Relaxed structures from a DFT study of randomly placed Al vacancies in Mo3Al (Pm-3n); 3.1 per 100 lattice sites, or 12% of the Al sites

They can include metastable forms, forms that only their symmetry keeps from distorting, and reference structures, such as a clean host or a free molecule. Many lattices were held, and may come from another functional. Learned potentials proposed many of the starting structures, and made any amorphous part.

A periodic cell (42 Al and 144 Mo atoms), relaxed in PBEsol with the lattice free:
186
Lattice="-0.0011 -9.7825 -9.7754 -0.0006 -9.7831 9.776 -14.6409 -0.0012 -0.0004" pbc="T T T"
Al -9.748 -9.783 -9.768
Al -4.893 -9.784 -9.768
Mo -13.42 -9.782 -7.329
Mo -10.962 -9.781 -7.331
Mo -8.497 -9.785 -7.33
Mo -6.138 -9.787 -7.326
Mo -3.683 -9.783 -7.327
Mo -1.233 -9.785 -7.328
Al -12.17 -7.332 -7.327
Al -2.48 -7.33 -7.324
Mo -9.703 -12.229 -6.132
Mo -4.937 -12.226 -6.13
Mo -0.004 -12.221 -6.116
Mo -9.706 -7.335 -6.133
Mo -4.94 -7.338 -6.128
Mo -0.003 -7.285 -6.098
Mo -12.202 -13.45 -4.889
Mo -2.444 -13.457 -4.879
Mo -7.318 -13.431 -4.931
Mo -12.201 -11.003 -4.888
Mo -7.32 -11.019 -4.93
Mo -2.445 -11.003 -4.89
Al -9.751 -9.781 -4.894
Al -4.89 -9.782 -4.857
Al -0.005 -9.745 -4.887
Mo -12.193 -8.55 -4.888
Mo -7.319 -8.546 -4.942
Mo -2.456 -8.549 -4.88
Mo -12.251 -6.098 -4.889
Mo -7.319 -6.12 -4.94
Mo -2.391 -6.098 -4.88
Mo -9.759 -12.226 -3.671
Mo -4.883 -12.235 -3.661
Mo -0.005 -12.224 -3.669
Mo -9.765 -7.336 -3.678
Mo -4.868 -7.329 -3.666
Mo -0.009 -7.284 -3.681
Mo -8.526 -9.784 -2.452
Al -7.313 -7.341 -2.482
Mo -13.439 -4.893 -2.498
Mo -8.536 -4.894 -2.453
Mo -1.208 -4.896 -2.498
Al -12.201 -2.452 -2.45
Al -2.443 -2.452 -2.45
Al -7.317 -17.119 -2.405
Mo -13.426 -14.674 -2.44
Mo -10.981 -14.675 -2.439
Mo -8.534 -14.671 -2.438
Mo -6.105 -14.671 -2.439
Mo -3.662 -14.673 -2.438
Mo -1.223 -14.672 -2.439
Al -12.2 -12.226 -2.441
Al -7.317 -12.225 -2.438
Al -2.451 -12.221 -2.436
Mo -13.427 -9.782 -2.44
Mo -10.977 -9.782 -2.442
Mo -6.088 -9.785 -2.393
Mo -3.68 -9.777 -2.387
Mo -1.234 -9.779 -2.446
Al -12.205 -7.335 -2.448
Al -2.444 -7.335 -2.407
Mo -10.988 -4.894 -2.444
Mo -6.102 -4.894 -2.45
Mo -3.654 -4.895 -2.44
Al -7.318 -2.449 -2.448
Mo -9.765 -17.12 -1.211
Mo -4.872 -17.113 -1.211
Mo -0.008 -17.115 -1.218
Mo -9.759 -12.229 -1.214
Mo -4.886 -12.176 -1.198
Mo -0.004 -12.227 -1.215
Mo -4.887 -7.39 -1.202
Mo -14.638 -7.348 -1.219
Mo -9.755 -7.341 -1.225
Mo -4.879 -2.453 -1.216
Mo -9.761 -2.445 -1.217
Mo -0.002 -2.443 -1.228
Mo -12.198 -18.343 0.005
Mo -2.45 -18.34 0.001
Mo -12.2 -15.895 0.005
Mo -2.451 -15.893 0
Al -9.748 -14.674 0.012
Al -0.006 -14.671 0.044
Al -4.892 -14.636 0.011
Mo -12.197 -13.45 0.004
Mo -2.443 -13.44 0.009
Mo -12.198 -11 0.005
Mo -7.267 -11.007 0.041
Mo -2.501 -10.979 0.003
Al -9.715 -9.785 0.003
Al -0.041 -9.781 0.007
Mo -12.199 -8.568 -0.003
Mo -7.262 -8.58 -0.008
Mo -2.497 -8.563 0.046
Mo -12.201 -6.118 -0.001
Mo -7.323 -6.123 -0.01
Al -9.751 -4.893 -0.001
Al -4.884 -4.93 0.001
Al -0.008 -4.896 -0.034
Mo -12.201 -3.672 -0.001
Mo -7.313 -3.655 0.04
Mo -2.45 -3.682 -0.007
Mo -12.195 -1.226 -0.003
Mo -7.319 -1.242 0.045
Mo -2.449 -1.227 0.001
Al -0.004 -0.001 0.002
Mo -7.321 -18.329 0.054
Mo -7.314 -15.906 0.055
Mo -7.325 -13.426 0.05
Mo -2.44 -6.138 0.051
Mo -9.704 -17.121 1.247
Mo -4.942 -17.113 1.245
Mo -0.006 -17.125 1.238
Mo -9.703 -12.226 1.244
Mo -4.934 -12.178 1.231
Mo -0.006 -12.219 1.239
Mo -4.826 -7.386 1.226
Mo -9.754 -7.34 1.229
Mo -0.054 -7.335 1.238
Mo -4.939 -2.455 1.244
Mo -0.004 -2.45 1.229
Mo -9.701 -2.45 1.242
Mo -10.97 -14.674 2.439
Mo -8.501 -14.674 2.45
Mo -6.138 -14.669 2.448
Mo -3.672 -14.667 2.439
Al -12.171 -12.232 2.447
Al -2.48 -12.193 2.446
Mo -13.431 -9.793 2.44
Mo -10.969 -9.778 2.439
Mo -8.507 -9.827 2.447
Mo -6.097 -9.835 2.392
Mo -3.67 -9.724 2.39
Mo -1.245 -9.736 2.45
Al -12.233 -7.342 2.44
Al -7.277 -7.342 2.439
Mo -3.654 -4.958 2.441
Mo -13.432 -4.886 2.438
Mo -10.972 -4.902 2.442
Mo -8.515 -4.851 2.442
Mo -1.237 -4.942 2.439
Mo -6.111 -4.841 2.441
Al -2.482 -2.481 2.444
Al -12.165 -2.446 2.442
Mo -13.434 -14.674 2.501
Mo -1.216 -14.668 2.499
Mo -9.705 -12.233 3.643
Mo -4.935 -12.235 3.635
Mo -4.823 -7.334 3.637
Mo -0.056 -7.345 3.647
Mo -0.006 -12.281 3.674
Mo -9.754 -7.339 3.655
Mo -7.321 -13.443 4.839
Mo -7.316 -11.028 4.838
Al -4.882 -9.784 4.844
Mo -2.44 -8.549 4.835
Mo -2.444 -6.133 4.835
Al -9.784 -14.676 4.879
Al -4.856 -14.674 4.881
Mo -12.249 -13.469 4.886
Mo -2.394 -13.466 4.881
Mo -12.195 -11.017 4.885
Mo -2.452 -11.006 4.891
Al -9.752 -9.788 4.88
Al -0.007 -9.819 4.88
Mo -12.204 -8.565 4.885
Mo -7.317 -8.567 4.893
Mo -12.198 -6.118 4.886
Mo -7.317 -6.112 4.892
Al -9.751 -4.89 4.885
Al -4.883 -4.892 4.883
Al -0.006 -4.895 4.882
Mo -0.002 -12.281 6.091
Mo -9.761 -12.234 6.101
Mo -4.881 -12.227 6.101
Mo -14.638 -7.346 6.099
Mo -9.755 -7.339 6.112
Mo -4.89 -7.342 6.104
Mo -13.423 -9.786 7.327
Mo -10.979 -9.786 7.333
Mo -8.533 -9.785 7.332
Mo -6.102 -9.785 7.327
Mo -3.664 -9.785 7.328
Mo -1.225 -9.784 7.327
Al -12.202 -7.339 7.333
Al -2.444 -7.338 7.297

A periodic cell (42 Al and 144 Mo atoms), relaxed in PBEsol with the lattice free:
186
Lattice="4.8858 -9.774 4.8867 14.6577 4.8871 -0.0004 -0.0001 4.8864 14.6586" pbc="T T T"
Mo 9.76 2.434 1.222
Mo 14.662 2.452 1.218
Al 2.488 -2.401 2.406
Mo 6.115 -0.068 2.436
Mo 8.535 -0.05 2.435
Mo 10.978 0.001 2.439
Mo 13.435 -0.006 2.439
Mo 15.891 0.015 2.441
Mo 1.243 0.053 2.444
Mo 3.654 0.07 2.436
Al 7.284 2.404 2.442
Al 12.213 2.444 2.442
Mo 13.447 4.886 2.442
Mo 4.94 -2.449 3.648
Mo 4.828 2.435 3.637
Mo 9.72 -2.499 3.666
Mo 14.654 -2.445 3.662
Mo 9.763 2.438 3.663
Mo 14.671 2.452 3.658
Mo 7.384 -3.678 4.829
Mo 7.319 -1.251 4.838
Mo 2.451 1.252 4.834
Al 4.899 -9.766 4.884
Mo 7.331 -8.533 4.943
Mo 7.379 -6.103 4.943
Mo 12.155 -6.097 4.893
Al 4.933 -4.884 4.922
Al 14.62 -4.892 4.889
Mo 2.461 -3.658 4.875
Mo 12.159 -3.685 4.883
Mo 17.102 -3.665 4.889
Mo 2.44 -1.214 4.888
Mo 12.22 -1.233 4.886
Mo 17.113 -1.216 4.889
Al 4.884 -0.003 4.875
Al 9.762 -0.045 4.879
Al 14.667 0.005 4.884
Mo 7.329 1.209 4.886
Mo 12.208 1.218 4.885
Mo 7.314 3.663 4.882
Mo 12.222 3.67 4.886
Al 9.766 4.88 4.921
Al 14.667 4.931 4.883
Mo 4.944 -7.33 6.133
Mo 9.72 -7.282 6.109
Mo 9.772 -2.498 6.086
Mo 4.886 -2.438 6.106
Mo 14.662 -2.445 6.11
Mo 4.885 2.444 6.098
Mo 9.766 2.427 6.11
Mo 14.657 2.452 6.102
Mo 8.543 -4.941 7.267
Mo 10.968 -4.895 7.283
Mo 13.423 -4.902 7.339
Mo 15.874 -4.882 7.333
Al 7.329 -2.492 7.293
Al 12.209 -2.455 7.328
Al 2.451 -2.446 7.329
Al 17.144 -2.439 7.331
Mo 1.22 0.002 7.334
Mo 3.664 0.001 7.326
Mo 6.109 -0.016 7.327
Mo 8.547 -0.013 7.327
Mo 10.989 -0.006 7.326
Mo 13.44 0 7.331
Mo 15.894 -0.005 7.326
Al 2.441 2.447 7.325
Al 7.324 2.436 7.332
Al 12.209 2.446 7.332
Mo 13.428 4.89 7.32
Mo 3.695 -4.88 7.377
Mo 6.121 -4.943 7.387
Mo 8.562 4.882 7.381
Mo 10.975 4.888 7.385
Mo 4.94 -7.28 8.548
Mo 9.764 -2.439 8.542
Mo 14.659 7.327 8.548
Mo 4.896 -2.499 8.563
Mo 14.663 -2.449 8.552
Mo 4.883 2.436 8.559
Mo 14.66 2.447 8.552
Mo 9.767 2.49 8.566
Mo 7.275 -6.113 9.729
Al 9.725 -4.893 9.732
Mo 7.273 -3.69 9.771
Mo 12.205 -3.673 9.773
Mo 17.095 -3.656 9.771
Mo 2.434 -1.215 9.765
Mo 7.333 -1.235 9.763
Mo 12.211 -1.219 9.773
Mo 17.157 -1.205 9.772
Al 4.882 -0.034 9.776
Al 9.765 0.033 9.775
Al 14.695 -0.001 9.773
Mo 2.446 1.239 9.815
Mo 7.315 1.226 9.779
Mo 12.221 1.225 9.773
Mo 17.158 1.21 9.774
Mo 2.446 3.648 9.819
Mo 7.376 3.672 9.778
Mo 12.163 3.681 9.774
Al 4.918 4.882 9.774
Al 14.627 4.895 9.774
Mo 12.164 6.094 9.77
Mo 4.885 -7.273 10.973
Mo 4.883 -2.494 10.978
Mo 9.771 -2.447 10.986
Mo 14.659 -2.439 11
Mo 4.836 2.441 11.01
Mo 14.655 2.446 10.993
Mo 9.756 2.495 10.986
Mo 14.71 7.338 11.005
Mo 6.094 -4.887 12.159
Mo 8.544 -4.887 12.22
Mo 10.992 -4.891 12.2
Al 7.327 -2.446 12.214
Al 12.217 -2.45 12.22
Al 17.106 -2.439 12.215
Mo 6.099 -0.005 12.222
Mo 8.548 0.004 12.225
Mo 10.987 -0.005 12.225
Mo 13.439 0.001 12.213
Mo 15.89 0.004 12.224
Mo 18.336 0.01 12.159
Mo 3.65 0.056 12.22
Al 12.205 2.447 12.213
Al 17.102 2.481 12.21
Mo 3.647 4.848 12.21
Mo 6.104 4.893 12.226
Mo 8.56 4.88 12.16
Mo 10.977 4.893 12.165
Mo 13.437 4.884 12.219
Mo 15.893 4.94 12.212
Al 12.251 7.33 12.21
Al 7.29 2.446 12.252
Mo 4.885 -2.433 13.431
Mo 9.772 -2.44 13.442
Mo 4.822 2.448 13.431
Mo 9.769 2.429 13.437
Mo 14.658 2.44 13.44
Mo 9.776 7.332 13.428
Mo 14.715 7.336 13.421
Mo 14.664 -2.5 13.455
Al 4.895 -4.885 14.623
Mo 2.446 1.245 14.608
Mo 2.451 3.661 14.598
Al 9.761 4.879 14.622
Mo 7.336 -3.672 14.663
Mo 12.268 -3.685 14.663
Mo 7.327 -1.221 14.668
Mo 12.204 -1.232 14.663
Mo 17.111 -1.229 14.661
Al 4.89 0.012 14.67
Al 9.766 0.002 14.707
Al 14.658 -0.038 14.66
Mo 7.332 1.238 14.713
Mo 12.217 1.218 14.657
Mo 17.101 1.222 14.654
Mo 7.318 3.651 14.712
Mo 12.21 3.664 14.662
Mo 17.107 3.676 14.661
Al 4.881 4.923 14.656
Al 14.663 4.894 14.655
Mo 7.331 6.109 14.652
Mo 12.21 6.11 14.654
Mo 12.216 8.556 14.655
Mo 9.765 -2.452 15.894
Mo 14.659 -2.497 15.869
Mo 4.894 -2.445 15.886
Mo 14.651 2.441 15.88
Mo 4.953 2.458 15.889
Mo 9.712 2.453 15.903
Mo 6.13 -4.931 17.098
Al 7.332 -2.44 17.144
Al 12.214 -2.446 17.106
Mo 3.681 0.004 17.113
Mo 6.135 0.046 17.107
Mo 13.427 0.004 17.095
Mo 15.88 -0.006 17.106
Mo 18.338 0.008 17.095
Al 12.17 2.437 17.103
Al 17.104 2.448 17.102
Mo 8.543 0.043 17.158
Mo 10.964 -0.011 17.164
Mo 4.887 -2.435 18.334
Mo 9.777 -2.391 18.345

A periodic cell (42 Al and 144 Mo atoms), relaxed in PBEsol with the lattice free:
186
Lattice="-0.0005 -9.7709 -9.7741 0.0006 -9.7732 9.7765 -14.6608 -4.886 -0.0002" pbc="T T T"
Al -0.003 -9.762 -9.737
Mo -9.77 -12.211 -8.561
Mo -4.886 -12.219 -8.543
Al -12.229 -12.212 -7.364
Mo -13.463 -14.654 -7.275
Mo -11.006 -14.653 -7.337
Mo -8.553 -14.652 -7.327
Al -7.329 -12.17 -7.325
Al -2.444 -12.201 -7.316
Mo -3.683 -9.768 -7.272
Mo -1.216 -9.759 -7.279
Mo -6.106 -9.717 -7.274
Mo -9.78 -12.212 -6.112
Mo -4.888 -12.157 -6.088
Mo -0.002 -12.16 -6.085
Mo -0.006 -7.379 -6.097
Mo -12.214 -18.319 -4.888
Mo -12.275 -15.858 -4.881
Mo -7.331 -15.873 -4.876
Al -9.815 -14.656 -4.884
Al -4.884 -14.618 -4.882
Al -0.001 -14.621 -4.877
Mo -12.275 -13.452 -4.896
Mo -7.341 -13.428 -4.89
Mo -2.441 -13.413 -4.877
Mo -12.208 -11.001 -4.892
Mo -7.279 -10.969 -4.881
Mo -2.446 -10.947 -4.875
Al -9.736 -9.766 -4.895
Mo -7.278 -8.552 -4.94
Mo -2.441 -8.592 -4.894
Mo -2.444 -6.121 -4.879
Al -0.003 -4.921 -4.894
Mo -9.777 -17.102 -3.66
Mo -4.884 -17.096 -3.658
Mo -9.777 -12.21 -3.669
Mo -4.877 -12.158 -3.679
Mo -0.006 -12.161 -3.673
Mo -4.876 -7.384 -3.694
Mo -0.002 -7.382 -3.683
Mo -9.781 -7.329 -3.681
Mo -10.997 -9.772 -2.451
Mo -6.086 -9.771 -2.495
Mo -3.666 -9.775 -2.511
Al -7.322 -7.332 -2.49
Al -2.438 -7.346 -2.45
Mo -13.428 -19.595 -2.438
Mo -11.014 -19.594 -2.44
Mo -8.559 -19.538 -2.439
Al -12.232 -17.129 -2.441
Al -7.332 -17.101 -2.4
Al -2.404 -17.095 -2.437
Mo -13.481 -14.663 -2.444
Mo -11.021 -14.663 -2.439
Mo -8.56 -14.658 -2.441
Mo -6.109 -14.658 -2.438
Mo -3.662 -14.654 -2.437
Mo -1.213 -14.641 -2.438
Al -12.228 -12.226 -2.446
Al -7.324 -12.211 -2.447
Al -2.437 -12.203 -2.407
Mo -13.439 -9.773 -2.446
Mo -8.541 -9.769 -2.443
Mo -1.185 -9.775 -2.437
Al -12.22 -7.293 -2.448
Mo -6.11 -4.883 -2.449
Mo -3.664 -4.893 -2.449
Mo -1.218 -4.892 -2.446
Mo -14.609 -21.978 -1.229
Mo -9.792 -17.102 -1.21
Mo -4.876 -17.102 -1.21
Mo -14.657 -17.046 -1.2
Mo -9.775 -12.22 -1.218
Mo -4.886 -12.225 -1.219
Mo -0.002 -7.386 -1.209
Mo -9.769 -7.329 -1.229
Mo -4.886 -7.328 -1.234
Mo -0.003 -2.445 -1.223
Mo -12.221 -23.192 -0.05
Mo -12.225 -20.775 -0.049
Mo -7.331 -20.755 -0.003
Al -9.779 -19.542 0.005
Al -4.888 -19.537 0.049
Mo -12.214 -18.318 0.008
Mo -2.446 -18.32 0.012
Mo -12.276 -15.863 0
Mo -2.438 -15.867 0.005
Al -9.812 -14.665 0.005
Al -4.885 -14.658 0.012
Al -0.002 -14.616 0.002
Mo -12.274 -13.457 0.006
Mo -7.334 -13.447 -0.008
Mo -12.212 -11.006 0.004
Mo -7.319 -10.994 0.002
Mo -2.389 -10.988 0.048
Al -9.769 -9.775 -0.002
Al -4.839 -9.777 -0.039
Mo -12.221 -8.554 -0.003
Mo -7.318 -8.556 -0.012
Mo -2.381 -8.584 -0.009
Mo -12.221 -6.099 0.007
Mo -7.332 -6.112 -0.01
Mo -2.447 -6.121 -0.003
Al -9.779 -4.88 -0.005
Al -4.885 -4.887 -0.003
Al 0 -4.926 0
Mo -7.331 -3.662 0.004
Mo -2.439 -3.667 0
Mo -2.445 -1.22 0
Mo -7.335 -18.305 0.059
Mo -7.336 -15.892 0.057
Mo -2.447 -13.41 0.053
Mo -9.729 -17.101 1.244
Mo -0.017 -17.083 1.228
Mo -14.656 -12.271 1.21
Mo -9.772 -12.219 1.23
Mo -4.832 -12.212 1.239
Mo -0.045 -12.166 1.228
Mo -9.776 -7.328 1.22
Mo -4.881 -7.336 1.219
Mo -0.006 -2.451 1.229
Mo -4.935 -17.093 1.252
Mo -13.447 -19.543 2.441
Mo -10.991 -19.546 2.449
Mo -8.528 -19.487 2.438
Al -12.224 -17.099 2.441
Mo -13.461 -14.659 2.394
Mo -8.537 -14.709 2.439
Mo -6.116 -14.726 2.446
Mo -3.655 -14.596 2.449
Mo -1.238 -14.609 2.443
Al -7.29 -12.256 2.442
Mo -13.442 -9.777 2.447
Mo -10.996 -9.774 2.444
Mo -8.542 -9.783 2.447
Mo -6.094 -9.772 2.434
Mo -3.641 -9.831 2.442
Mo -1.22 -9.824 2.395
Al -2.437 -7.37 2.439
Al -7.325 -7.331 2.442
Mo -6.108 -4.881 2.445
Mo -3.662 -4.887 2.445
Mo -1.222 -4.887 2.447
Al -2.479 -17.07 2.455
Mo -11 -14.66 2.45
Al -12.221 -12.224 2.478
Al -12.226 -7.325 2.45
Mo -9.728 -17.101 3.645
Mo -0.05 -12.226 3.64
Mo -4.935 -17.152 3.668
Mo -9.763 -12.218 3.67
Mo -4.831 -12.227 3.651
Mo -9.773 -7.332 3.67
Mo -4.878 -7.325 3.671
Mo -0.007 -7.32 3.669
Mo -7.332 -15.906 4.831
Mo -2.445 -13.431 4.834
Mo -2.439 -11.011 4.835
Mo -12.217 -18.327 4.886
Mo -12.216 -15.875 4.877
Al -14.658 -14.66 4.852
Al -9.771 -14.661 4.883
Al -4.884 -14.699 4.882
Mo -12.217 -13.423 4.94
Mo -7.323 -13.447 4.895
Mo -12.224 -11.005 4.939
Mo -7.329 -11 4.884
Al -9.778 -9.78 4.893
Al -4.881 -9.78 4.885
Mo -2.44 -8.558 4.897
Mo -7.329 -8.548 4.895
Mo -2.442 -6.102 4.886
Mo -14.653 -17.105 6.096
Mo -14.608 -12.213 6.123
Mo -9.827 -12.22 6.123
Mo -4.894 -12.225 6.103
Mo -8.559 -14.67 7.33
Mo -13.431 -14.606 7.333
Mo -11.016 -14.601 7.328
Al -7.365 -12.218 7.332
Al -2.441 -12.218 7.296
Mo -6.107 -9.777 7.338
Mo -3.662 -9.768 7.341
Mo -1.208 -9.778 7.334
Mo -9.83 -12.212 8.537
Mo -4.886 -12.209 8.551
